Relaxed surfaces of PaTe3 (P21/m)

Miller indices refer to the conventional cell with roughly a = 6.1 Å, b = 4.3 Å, c = 10.4 Å, beta = 97.9°. A slab's termination, or an adsorbate's site, needn't be the most stable one. Unless it was free, the lattice is the bulk crystal's, which may come from another functional.

A (001) slab (8 Pa and 24 Te atoms), relaxed in r2SCAN+rVV10:
32
Lattice="7.3625 0 0 -2.1908 13.787 0 0 0 22.4623" pbc="T T F"
Te 3.707 1.296 7.801
Te 6.165 2.992 7.801
Te 1.314 4.733 7.761
Te 3.779 6.447 7.757
Te -1.07 8.189 7.801
Te 1.389 9.885 7.801
Te 3.9 11.626 7.761
Te -0.997 13.34 7.757
Pa 6.147 0.394 9.508
Pa 3.726 3.895 9.507
Pa 1.371 7.287 9.508
Pa -1.051 10.788 9.507
Te 6.229 5.591 10.625
Te 1.453 12.485 10.625
Te 1.256 2.144 10.652
Te 3.841 9.038 10.652
Te 4.937 2.145 11.81
Te 2.55 5.591 11.838
Te 0.161 9.039 11.81
Te 5.135 12.485 11.838
Pa 2.467 0.395 12.955
Pa 0.046 3.895 12.955
Pa 5.053 7.288 12.955
Pa 2.632 10.789 12.955
Te 0.028 1.298 14.661
Te 2.486 2.993 14.661
Te 4.999 4.736 14.705
Te 0.102 6.45 14.701
Te 2.614 8.191 14.661
Te 5.072 9.887 14.661
Te 0.223 11.629 14.705
Te 2.688 13.343 14.701
